Relaxed structures from a DFT study of pyridine adsorbed on TiN(111), with a full layer of O in the places of the next N, and H on one O in three

They can include metastable forms and reference structures, such as a clean host or a free molecule. Learned potentials proposed many of the starting structures, and made any amorphous part.

A slab (C5H9N37O24Ti48), relaxed in r2SCAN+rVV10 with the first 48 atoms held:
123
Lattice="10.3475 0 0 -5.1737 8.9612 0 0 0 31" pbc="T T F"
O 1.725 0 5
O 6.898 0 5
O -0.862 1.494 5
O 4.311 1.494 5
O 1.725 2.987 5
O 6.898 2.987 5
O -0.862 4.481 5
O 4.311 4.481 5
O -3.449 5.974 5
O 1.725 5.974 5
O -0.862 7.468 5
O 4.311 7.468 5
Ti 3.449 0 5.95
Ti 8.623 0 5.95
Ti 0.862 1.494 5.95
Ti 6.036 1.494 5.95
Ti -1.725 2.987 5.95
Ti 3.449 2.987 5.95
Ti 0.862 4.481 5.95
Ti 6.036 4.481 5.95
Ti -1.725 5.974 5.95
Ti 3.449 5.974 5.95
Ti -4.311 7.468 5.95
Ti 0.862 7.468 5.95
N 0 0 7.17
N 5.174 0 7.17
N 2.587 1.494 7.17
N 7.761 1.494 7.17
N 0 2.987 7.17
N 5.174 2.987 7.17
N -2.587 4.481 7.17
N 2.587 4.481 7.17
N 0 5.974 7.17
N 5.174 5.974 7.17
N -2.587 7.468 7.17
N 2.587 7.468 7.17
Ti 1.725 0 8.389
Ti 6.898 0 8.389
Ti -0.862 1.494 8.389
Ti 4.311 1.494 8.389
Ti 1.725 2.987 8.389
Ti 6.898 2.987 8.389
Ti -0.862 4.481 8.389
Ti 4.311 4.481 8.389
Ti -3.449 5.974 8.389
Ti 1.725 5.974 8.389
Ti -0.862 7.468 8.389
Ti 4.311 7.468 8.389
N 0.862 1.497 9.615
N 6.034 1.496 9.617
N -1.72 2.987 9.616
N 3.454 2.987 9.617
N 0.86 4.477 9.614
N 6.034 4.477 9.613
N -1.726 5.978 9.615
N 3.446 5.979 9.615
N -4.307 7.468 9.615
N 0.865 7.469 9.617
N -1.726 8.958 9.614
N 3.446 8.958 9.613
Ti 5.172 0 10.844
Ti 10.345 0 10.835
Ti 2.587 1.493 10.84
Ti 7.76 1.494 10.841
Ti 2.586 4.48 10.838
Ti 7.761 4.477 10.837
Ti -0.002 5.973 10.84
Ti 5.17 5.973 10.833
Ti 0.004 2.987 10.856
Ti 5.178 2.99 10.857
Ti -2.584 7.469 10.857
Ti 2.586 7.47 10.857
N -0.857 1.503 12.068
N 4.314 1.497 12.075
N 1.712 2.988 12.069
N 6.885 2.986 12.07
N -0.857 4.472 12.071
N 4.318 4.468 12.067
N -3.443 5.979 12.061
N 1.731 5.983 12.069
N -0.874 7.47 12.072
N 4.298 7.468 12.066
N 1.732 8.95 12.072
N -3.439 8.954 12.065
Ti 0.903 1.423 13.245
Ti 3.368 2.984 13.247
Ti 8.542 2.991 13.247
Ti 3.495 5.904 13.248
Ti 5.974 7.469 13.234
Ti 3.483 0.055 13.283
Ti 8.666 0.071 13.255
Ti 6.079 1.423 13.252
Ti 0.906 4.553 13.254
Ti 6.078 4.553 13.251
Ti -1.686 5.924 13.26
Ti 0.782 7.467 13.253
O 5.176 -0.001 14.277
O 2.582 1.492 14.279
O 7.763 1.491 14.277
O 2.587 4.479 14.275
O 7.758 4.48 14.279
O 0.001 5.966 14.276
O 5.174 5.973 14.266
O 5.175 8.957 14.272
O 0 2.985 14.383
O 5.172 2.989 14.385
O -2.591 7.461 14.363
O 2.592 7.462 14.385
H 0.008 2.994 15.345
H 5.151 2.995 15.346
H 2.604 7.438 15.347
H -2.8 7.365 15.357
H -2.859 5.075 16.687
N -3.621 6.985 16.708
H -4.557 8.814 16.735
C 6.656 5.687 17.015
C 5.704 7.777 17.036
C 5.566 5.133 17.669
C 4.57 7.305 17.683
H 5.553 4.075 17.904
H 3.763 7.987 17.926
C 4.498 5.956 18
H 3.622 5.55 18.493

A slab (C5H9N37O24Ti48), relaxed in r2SCAN+rVV10 with the first 48 atoms held:
123
Lattice="10.3475 0 0 -5.1737 8.9612 0 0 0 31" pbc="T T F"
O 1.725 0 5
O 6.898 0 5
O -0.862 1.494 5
O 4.311 1.494 5
O 1.725 2.987 5
O 6.898 2.987 5
O -0.862 4.481 5
O 4.311 4.481 5
O -3.449 5.974 5
O 1.725 5.974 5
O -0.862 7.468 5
O 4.311 7.468 5
Ti 3.449 0 5.95
Ti 8.623 0 5.95
Ti 0.862 1.494 5.95
Ti 6.036 1.494 5.95
Ti -1.725 2.987 5.95
Ti 3.449 2.987 5.95
Ti 0.862 4.481 5.95
Ti 6.036 4.481 5.95
Ti -1.725 5.974 5.95
Ti 3.449 5.974 5.95
Ti -4.311 7.468 5.95
Ti 0.862 7.468 5.95
N 0 0 7.17
N 5.174 0 7.17
N 2.587 1.494 7.17
N 7.761 1.494 7.17
N 0 2.987 7.17
N 5.174 2.987 7.17
N -2.587 4.481 7.17
N 2.587 4.481 7.17
N 0 5.974 7.17
N 5.174 5.974 7.17
N -2.587 7.468 7.17
N 2.587 7.468 7.17
Ti 1.725 0 8.389
Ti 6.898 0 8.389
Ti -0.862 1.494 8.389
Ti 4.311 1.494 8.389
Ti 1.725 2.987 8.389
Ti 6.898 2.987 8.389
Ti -0.862 4.481 8.389
Ti 4.311 4.481 8.389
Ti -3.449 5.974 8.389
Ti 1.725 5.974 8.389
Ti -0.862 7.468 8.389
Ti 4.311 7.468 8.389
N 0.861 1.497 9.615
N 6.034 1.498 9.617
N -1.721 2.988 9.615
N 3.453 2.988 9.615
N 0.86 4.478 9.613
N 6.034 4.477 9.615
N -1.726 5.977 9.617
N 3.447 5.979 9.617
N -4.306 7.467 9.615
N 0.866 7.468 9.616
N -1.726 8.957 9.613
N 3.447 8.958 9.613
Ti 5.174 -0.001 10.84
Ti 2.588 1.491 10.834
Ti 7.758 1.492 10.838
Ti 2.588 4.481 10.838
Ti 7.76 4.478 10.841
Ti 0.001 5.973 10.841
Ti 5.173 5.973 10.84
Ti 5.175 8.957 10.834
Ti 0 2.99 10.857
Ti 5.172 2.991 10.857
Ti -2.585 7.469 10.857
Ti 2.588 7.473 10.858
N -0.863 1.502 12.061
N 4.318 1.502 12.068
N 1.715 2.991 12.062
N 6.89 2.987 12.073
N -0.857 4.471 12.071
N 4.319 4.47 12.07
N -3.445 5.984 12.069
N 1.727 5.978 12.072
N -0.877 7.469 12.071
N 4.298 7.467 12.069
N -3.443 8.95 12.067
N 1.731 8.949 12.07
Ti 0.894 1.442 13.232
Ti 6.082 1.425 13.248
Ti 3.367 2.987 13.245
Ti 3.486 5.9 13.248
Ti 0.779 7.469 13.248
Ti 5.953 7.472 13.25
Ti 3.488 0.075 13.257
Ti 8.665 0.072 13.252
Ti 8.561 2.993 13.269
Ti 0.889 4.537 13.275
Ti 6.077 4.555 13.255
Ti -1.684 5.905 13.253
O -0.002 0.002 14.27
O 5.171 -0.001 14.276
O 2.581 1.493 14.27
O 7.765 1.488 14.284
O 2.584 4.472 14.284
O 7.754 4.479 14.275
O 0 5.976 14.275
O 5.171 5.973 14.276
O -0.004 2.987 14.35
O 5.174 2.985 14.384
O -2.592 7.47 14.386
O 2.584 7.464 14.384
H 5.197 2.985 15.345
H 2.562 7.438 15.345
H -2.601 7.475 15.348
H 0.11 2.785 15.358
H 9.146 0.965 16.685
N 0.525 2.076 16.683
H 2.338 3.038 16.678
C -0.18 1.003 17.049
C 1.806 2.166 17.045
C 2.431 1.194 17.811
C -4.809 8.945 17.814
H 3.475 1.298 18.076
H 4.937 8.086 18.082
C 1.695 0.081 18.199
H -3.019 8.257 18.788

A slab (C5H9N37O24Ti48), relaxed in r2SCAN+rVV10 with the first 48 atoms held:
123
Lattice="10.3475 0 0 -5.1737 8.9612 0 0 0 31" pbc="T T F"
O 1.725 0 5
O 6.898 0 5
O -0.862 1.494 5
O 4.311 1.494 5
O 1.725 2.987 5
O 6.898 2.987 5
O -0.862 4.481 5
O 4.311 4.481 5
O -3.449 5.974 5
O 1.725 5.974 5
O -0.862 7.468 5
O 4.311 7.468 5
Ti 3.449 0 5.95
Ti 8.623 0 5.95
Ti 0.862 1.494 5.95
Ti 6.036 1.494 5.95
Ti -1.725 2.987 5.95
Ti 3.449 2.987 5.95
Ti 0.862 4.481 5.95
Ti 6.036 4.481 5.95
Ti -1.725 5.974 5.95
Ti 3.449 5.974 5.95
Ti -4.311 7.468 5.95
Ti 0.862 7.468 5.95
N 0 0 7.17
N 5.174 0 7.17
N 2.587 1.494 7.17
N 7.761 1.494 7.17
N 0 2.987 7.17
N 5.174 2.987 7.17
N -2.587 4.481 7.17
N 2.587 4.481 7.17
N 0 5.974 7.17
N 5.174 5.974 7.17
N -2.587 7.468 7.17
N 2.587 7.468 7.17
Ti 1.725 0 8.389
Ti 6.898 0 8.389
Ti -0.862 1.494 8.389
Ti 4.311 1.494 8.389
Ti 1.725 2.987 8.389
Ti 6.898 2.987 8.389
Ti -0.862 4.481 8.389
Ti 4.311 4.481 8.389
Ti -3.449 5.974 8.389
Ti 1.725 5.974 8.389
Ti -0.862 7.468 8.389
Ti 4.311 7.468 8.389
N 0.861 1.496 9.617
N 6.034 1.498 9.617
N -1.72 2.987 9.615
N 3.453 2.987 9.616
N 0.861 4.476 9.613
N 6.034 4.478 9.613
N -1.726 5.978 9.615
N 3.447 5.979 9.617
N -4.308 7.468 9.616
N 0.866 7.469 9.615
N -1.726 8.958 9.613
N 3.448 8.958 9.615
Ti 5.175 0.001 10.838
Ti 2.588 1.492 10.841
Ti 7.76 1.492 10.84
Ti 2.587 4.48 10.84
Ti 7.761 4.476 10.834
Ti 0.001 5.972 10.834
Ti 5.171 5.973 10.838
Ti 5.173 8.959 10.841
Ti 0.002 2.988 10.857
Ti 5.175 2.992 10.857
Ti -2.587 7.471 10.857
Ti 2.585 7.471 10.857
N -0.858 1.504 12.07
N 4.314 1.498 12.072
N 1.71 2.988 12.071
N 6.884 2.986 12.069
N -0.856 4.469 12.066
N 4.318 4.469 12.07
N -3.45 5.982 12.062
N 1.731 5.983 12.068
N -0.872 7.472 12.062
N 4.303 7.468 12.074
N -3.444 8.951 12.071
N 1.732 8.95 12.07
Ti 6.073 1.42 13.248
Ti 3.366 2.988 13.248
Ti 8.54 2.991 13.25
Ti -1.693 5.922 13.232
Ti 3.495 5.905 13.248
Ti 0.78 7.467 13.245
Ti 3.476 0.057 13.274
Ti 8.663 0.074 13.255
Ti 0.902 1.424 13.253
Ti 0.901 4.555 13.256
Ti 6.078 4.552 13.252
Ti 5.974 7.473 13.27
O 2.587 1.495 14.275
O 7.758 1.492 14.276
O 2.583 4.48 14.275
O 7.758 4.482 14.269
O -0.005 5.973 14.269
O 5.177 5.968 14.284
O -0.003 8.952 14.284
O 5.167 8.959 14.276
O -0.005 2.99 14.386
O 5.17 2.983 14.384
O -2.591 7.466 14.353
O 2.586 7.465 14.384
H -0.016 2.998 15.349
H 5.147 2.959 15.345
H 2.609 7.463 15.345
H -2.471 7.27 15.358
H 6.657 5.376 16.7
N -2.017 6.566 16.686
H -0.247 7.607 16.669
C -2.664 5.455 17.044
C -0.734 6.707 17.029
C -2.059 4.444 17.776
C -0.052 5.75 17.765
H 7.732 3.553 18.035
H 0.99 5.897 18.016
C -0.728 4.596 18.142
H -0.22 3.822 18.705

A slab (C5H9N37O24Ti48), relaxed in r2SCAN+rVV10 with the first 48 atoms held:
123
Lattice="10.3475 0 0 -5.1737 8.9612 0 0 0 31" pbc="T T F"
O 1.725 0 5
O 6.898 0 5
O -0.862 1.494 5
O 4.311 1.494 5
O 1.725 2.987 5
O 6.898 2.987 5
O -0.862 4.481 5
O 4.311 4.481 5
O -3.449 5.974 5
O 1.725 5.974 5
O -0.862 7.468 5
O 4.311 7.468 5
Ti 3.449 0 5.95
Ti 8.623 0 5.95
Ti 0.862 1.494 5.95
Ti 6.036 1.494 5.95
Ti -1.725 2.987 5.95
Ti 3.449 2.987 5.95
Ti 0.862 4.481 5.95
Ti 6.036 4.481 5.95
Ti -1.725 5.974 5.95
Ti 3.449 5.974 5.95
Ti -4.311 7.468 5.95
Ti 0.862 7.468 5.95
N 0 0 7.17
N 5.174 0 7.17
N 2.587 1.494 7.17
N 7.761 1.494 7.17
N 0 2.987 7.17
N 5.174 2.987 7.17
N -2.587 4.481 7.17
N 2.587 4.481 7.17
N 0 5.974 7.17
N 5.174 5.974 7.17
N -2.587 7.468 7.17
N 2.587 7.468 7.17
Ti 1.725 0 8.389
Ti 6.898 0 8.389
Ti -0.862 1.494 8.389
Ti 4.311 1.494 8.389
Ti 1.725 2.987 8.389
Ti 6.898 2.987 8.389
Ti -0.862 4.481 8.389
Ti 4.311 4.481 8.389
Ti -3.449 5.974 8.389
Ti 1.725 5.974 8.389
Ti -0.862 7.468 8.389
Ti 4.311 7.468 8.389
N 0.86 1.498 9.615
N 6.035 1.498 9.615
N -1.721 2.989 9.617
N 3.454 2.989 9.615
N 0.859 4.477 9.615
N 6.035 4.478 9.615
N -1.726 5.977 9.616
N 3.448 5.979 9.616
N -4.308 7.468 9.615
N 0.866 7.468 9.616
N -1.726 8.957 9.612
N 3.447 8.958 9.614
Ti 5.175 0.001 10.835
Ti 10.345 0 10.837
Ti 2.587 1.496 10.834
Ti 7.76 1.493 10.84
Ti -2.586 4.48 10.843
Ti 2.587 4.481 10.838
Ti -0.001 5.973 10.84
Ti 5.172 5.975 10.839
Ti 0.002 2.987 10.856
Ti 5.177 2.991 10.857
Ti -2.586 7.468 10.857
Ti 2.586 7.469 10.856
N -0.858 1.503 12.069
N 4.317 1.502 12.065
N 1.711 2.988 12.067
N 6.885 2.987 12.072
N -0.859 4.474 12.076
N 4.319 4.468 12.07
N -3.442 5.981 12.07
N 1.73 5.982 12.068
N -0.874 7.463 12.066
N 4.302 7.467 12.07
N -3.446 8.951 12.061
N 1.732 8.95 12.069
Ti 3.481 0.054 13.241
Ti 0.905 1.423 13.244
Ti 6.076 1.422 13.25
Ti 3.366 2.983 13.248
Ti 3.491 5.903 13.247
Ti 0.781 7.469 13.246
Ti 8.667 0.069 13.253
Ti 8.541 2.987 13.252
Ti 0.901 4.554 13.255
Ti 6.076 4.553 13.26
Ti -1.693 5.919 13.277
Ti 5.974 7.462 13.256
O 2.586 1.489 14.266
O 7.758 1.487 14.277
O 2.586 4.476 14.274
O 7.758 4.473 14.277
O 0.002 5.974 14.279
O 5.168 5.973 14.275
O -0.005 8.958 14.273
O 5.174 8.958 14.277
O 0.003 2.982 14.384
O 5.167 2.982 14.385
O -2.591 7.469 14.362
O 2.586 7.463 14.383
H 0.022 2.982 15.346
H 5.141 2.978 15.347
H 2.584 7.441 15.344
H -2.587 7.696 15.357
N -2.563 8.601 16.708
H -0.508 8.616 16.733
H -4.611 8.78 16.691
C 3.778 0.196 17.039
C 1.484 0.287 17.018
C 3.867 1.417 17.692
C 1.479 1.509 17.674
H 4.839 1.828 17.941
H 0.54 1.994 17.91
C 2.696 2.089 18.01
H 2.73 3.05 18.509

A slab (C5H9N37O24Ti48), relaxed in rev-vdW-DF2 with the first 48 atoms held:
123
Lattice="10.362 0 0 -5.181 8.9737 0 0 0 31.0434" pbc="T T F"
O 1.727 0 5.007
O 6.908 0 5.007
O -0.863 1.496 5.007
O 4.317 1.496 5.007
O 1.727 2.991 5.007
O 6.908 2.991 5.007
O -0.863 4.487 5.007
O 4.317 4.487 5.007
O -3.454 5.982 5.007
O 1.727 5.982 5.007
O -0.863 7.479 5.007
O 4.317 7.479 5.007
Ti 3.454 0 5.958
Ti 8.635 0 5.958
Ti 0.863 1.496 5.958
Ti 6.045 1.496 5.958
Ti -1.727 2.991 5.958
Ti 3.454 2.991 5.958
Ti 0.863 4.487 5.958
Ti 6.045 4.487 5.958
Ti -1.727 5.982 5.958
Ti 3.454 5.982 5.958
Ti -4.317 7.479 5.958
Ti 0.863 7.479 5.958
N 0 0 7.18
N 5.181 0 7.18
N 2.591 1.496 7.18
N 7.772 1.496 7.18
N 0 2.991 7.18
N 5.181 2.991 7.18
N -2.591 4.487 7.18
N 2.591 4.487 7.18
N 0 5.982 7.18
N 5.181 5.982 7.18
N -2.591 7.479 7.18
N 2.591 7.479 7.18
Ti 1.727 0 8.401
Ti 6.908 0 8.401
Ti -0.863 1.496 8.401
Ti 4.317 1.496 8.401
Ti 1.727 2.991 8.401
Ti 6.908 2.991 8.401
Ti -0.863 4.487 8.401
Ti 4.317 4.487 8.401
Ti -3.454 5.982 8.401
Ti 1.727 5.982 8.401
Ti -0.863 7.479 8.401
Ti 4.317 7.479 8.401
N 0.862 1.5 9.629
N 6.043 1.5 9.629
N -1.722 2.993 9.63
N 3.459 2.993 9.629
N 0.861 4.484 9.629
N 6.043 4.484 9.627
N -1.728 5.986 9.629
N 3.451 5.987 9.629
N -4.314 7.479 9.628
N 0.866 7.479 9.63
N -1.729 8.971 9.626
N 3.451 8.97 9.627
Ti 10.359 0 10.849
Ti 5.178 5.982 10.85
Ti 5.18 0.001 10.854
Ti 2.591 1.498 10.852
Ti 7.771 1.496 10.854
Ti 0.004 2.992 10.872
Ti 5.184 2.995 10.872
Ti -2.589 4.485 10.854
Ti 2.591 4.487 10.855
Ti -0.002 5.982 10.857
Ti -2.588 7.48 10.871
Ti 2.59 7.48 10.872
N -0.859 1.506 12.082
N 4.321 1.502 12.084
N 1.714 2.993 12.085
N 6.895 2.991 12.084
N -0.859 4.481 12.09
N 4.324 4.475 12.084
N -3.446 5.987 12.078
N 1.733 5.992 12.085
N -0.875 7.477 12.084
N 4.304 7.478 12.082
N -3.447 8.967 12.075
N 1.735 8.962 12.084
Ti 3.49 0.049 13.28
Ti 8.682 0.071 13.273
Ti 0.904 1.425 13.262
Ti 6.086 1.425 13.264
Ti 3.373 2.987 13.265
Ti 8.553 2.996 13.265
Ti 0.906 4.559 13.274
Ti 6.086 4.559 13.269
Ti -1.694 5.932 13.293
Ti 3.499 5.914 13.267
Ti 0.783 7.48 13.269
Ti 5.984 7.479 13.251
O 5.181 0.001 14.301
O 2.588 1.49 14.307
O 7.772 1.492 14.3
O 2.592 4.484 14.304
O 7.766 4.485 14.307
O 0.002 5.978 14.303
O 5.184 5.982 14.3
O -5.179 8.97 14.297
O -0.002 2.987 14.409
O 5.181 2.987 14.408
O -2.592 7.479 14.378
O 2.594 7.478 14.41
H -0.025 2.985 15.38
H 5.188 2.964 15.38
H 2.592 7.483 15.382
H -2.806 7.569 15.396
H 2.257 0.875 16.687
N -3.559 7.882 16.744
H 5.995 5.98 16.806
C 1.513 0.194 17.109
C 5.884 7.004 17.169
C 0.487 0.649 17.932
C 4.82 7.377 17.987
H 0.434 1.703 18.207
H 4.089 6.632 18.303
C 4.71 8.711 18.374
H 9.064 0.065 19.006

A slab (C5H9N37O24Ti48), relaxed in vdW-DF2 with the first 48 atoms held:
123
Lattice="10.6041 0 0 -5.3021 9.1834 0 0 0 31.7688" pbc="T T F"
O 1.768 0 5.124
O 7.069 0 5.124
O -0.883 1.531 5.124
O 4.418 1.531 5.124
O 1.768 3.061 5.124
O 7.069 3.061 5.124
O -0.883 4.592 5.124
O 4.418 4.592 5.124
O -3.535 6.122 5.124
O 1.768 6.122 5.124
O -0.883 7.653 5.124
O 4.418 7.653 5.124
Ti 3.534 0 6.098
Ti 8.837 0 6.098
Ti 0.883 1.531 6.098
Ti 6.186 1.531 6.098
Ti -1.768 3.061 6.098
Ti 3.534 3.061 6.098
Ti 0.883 4.592 6.098
Ti 6.186 4.592 6.098
Ti -1.768 6.122 6.098
Ti 3.534 6.122 6.098
Ti -4.418 7.653 6.098
Ti 0.883 7.653 6.098
N 0 0 7.348
N 5.302 0 7.348
N 2.651 1.531 7.348
N 7.953 1.531 7.348
N 0 3.061 7.348
N 5.302 3.061 7.348
N -2.651 4.592 7.348
N 2.651 4.592 7.348
N 0 6.122 7.348
N 5.302 6.122 7.348
N -2.651 7.653 7.348
N 2.651 7.653 7.348
Ti 1.768 0 8.597
Ti 7.069 0 8.597
Ti -0.883 1.531 8.597
Ti 4.418 1.531 8.597
Ti 1.768 3.061 8.597
Ti 7.069 3.061 8.597
Ti -0.883 4.592 8.597
Ti 4.418 4.592 8.597
Ti -3.535 6.122 8.597
Ti 1.768 6.122 8.597
Ti -0.883 7.653 8.597
Ti 4.418 7.653 8.597
N 6.184 4.588 9.85
N 0.883 1.536 9.852
N 6.183 1.535 9.853
N -1.762 3.062 9.853
N 3.54 3.062 9.853
N 0.881 4.588 9.851
N -1.769 6.127 9.852
N 3.531 6.128 9.851
N -4.413 7.654 9.851
N 0.887 7.654 9.853
N -1.769 9.18 9.851
N 3.531 9.18 9.85
Ti 5.3 0 11.103
Ti 10.602 0 11.093
Ti 2.651 1.53 11.1
Ti 7.952 1.531 11.1
Ti 0.004 3.063 11.131
Ti 5.306 3.066 11.131
Ti -2.651 4.59 11.097
Ti 2.65 4.591 11.097
Ti -0.003 6.121 11.1
Ti 5.298 6.122 11.092
Ti -2.648 7.656 11.132
Ti 2.65 7.657 11.131
N -0.88 1.539 12.364
N 4.421 1.534 12.37
N 1.756 3.063 12.366
N 7.058 3.061 12.367
N -0.879 4.585 12.368
N 4.423 4.582 12.363
N -3.53 6.126 12.357
N 1.772 6.13 12.365
N -0.894 7.655 12.369
N 4.406 7.654 12.361
N -3.527 9.178 12.362
N 1.774 9.175 12.368
Ti 3.578 0.07 13.612
Ti 8.887 0.084 13.586
Ti 0.93 1.45 13.575
Ti 6.234 1.451 13.58
Ti 3.442 3.059 13.576
Ti 8.743 3.068 13.577
Ti 0.933 4.676 13.585
Ti 6.233 4.677 13.58
Ti 3.587 6.042 13.578
Ti -1.722 6.06 13.59
Ti 0.792 7.654 13.582
Ti 6.11 7.656 13.56
O 5.304 0 14.613
O 2.646 1.529 14.614
O 7.955 1.529 14.612
O 2.651 4.592 14.609
O 7.948 4.593 14.615
O 0.001 6.116 14.611
O 5.301 6.122 14.598
O 5.302 9.181 14.605
O 0 3.061 14.722
O 5.3 3.063 14.723
O -2.654 7.649 14.704
O 2.656 7.649 14.724
H 0.003 3.066 15.692
H 5.285 3.062 15.693
H -2.811 7.581 15.692
H 2.667 7.632 15.694
H 7.54 5.232 17.191
N -3.747 7.185 17.196
H -4.634 9.053 17.225
C 6.715 5.873 17.478
C 5.834 8.012 17.492
C 5.561 5.345 18.061
C 4.642 7.567 18.069
H 5.495 4.284 18.27
H 3.848 8.273 18.282
C 4.501 6.206 18.356
H 3.586 5.825 18.792
